Relaxed crystal structures

Ca3LaSb3 (R-3), relaxed in r2SCAN+rVV10:
{"group": "R-3", "cell": {"a": 9.27, "c": 19.897}, "sites": [["La", "6c", 0, 0, 0.1671], ["Ca", "18f", 0.0065, 0.2923, 0.5976], ["Sb", "18f", 0.0064, 0.3672, 0.4232]]}

Mg3BSb3 (P63/m), relaxed in r2SCAN+rVV10:
{"group": "P6_3/m", "cell": {"a": 10.48, "c": 4.933}, "sites": [["B", "2c", "1/3", "2/3", 0.25], ["Mg", "6h", 0.3909, 0.0016, 0.25], ["Sb", "6h", 0.1473, 0.7158, 0.25]]}

Mg3AlSb2P (C2221), relaxed in r2SCAN+rVV10:
{"group": "C222_1", "cell": {"a": 18.65, "b": 6.307, "c": 6.253}, "sites": [["Al", "4a", 0.7491, 0, 0], ["Mg", "4a", 0.923, 0, 0], ["Mg", "4a", 0.0886, 0, 0], ["Mg", "4a", 0.435, 0, 0], ["Sb", "8c", 0.831, 0.2635, 0.235], ["P", "4b", 0, 0.7763, 0.25]]}

Sr3AlSb2P (Cmce), relaxed in r2SCAN+rVV10:
{"group": "Cmce", "cell": {"a": 19.917, "b": 6.779, "c": 13.094}, "sites": [["Sr", "16g", 0.1746, 0.2939, 0.1273], ["Sr", "8f", 0, 0.1429, 0.3443], ["Al", "8d", 0.0738, 0, 0], ["Sb", "16g", 0.3437, 0.2877, 0.1235], ["P", "8f", 0, 0.2026, 0.098]]}

BaMg2AlSb3 (C2/m), relaxed in r2SCAN+rVV10:
{"group": "C2/m", "cell": {"a": 8.058, "b": 13.778, "c": 8.204, "beta": 89.26}, "sites": [["Ba", "4g", 0, 0.3302, 0], ["Mg", "8j", 0.3332, 0.3304, 0.6206], ["Al", "4i", 0.3304, 0, 0.6226], ["Sb", "4i", 0.3476, 0, 0.2847], ["Sb", "8j", 0.3329, 0.3421, 0.2673]]}

AcMg3Sb3 (R-3), relaxed in r2SCAN+rVV10:
{"group": "R-3", "cell": {"a": 8.171, "c": 23.387}, "sites": [["Ac", "6c", 0, 0, 0.1662], ["Mg", "18f", 0.0039, 0.3274, 0.6235], ["Sb", "18f", 0.0025, 0.3399, 0.4144]]}
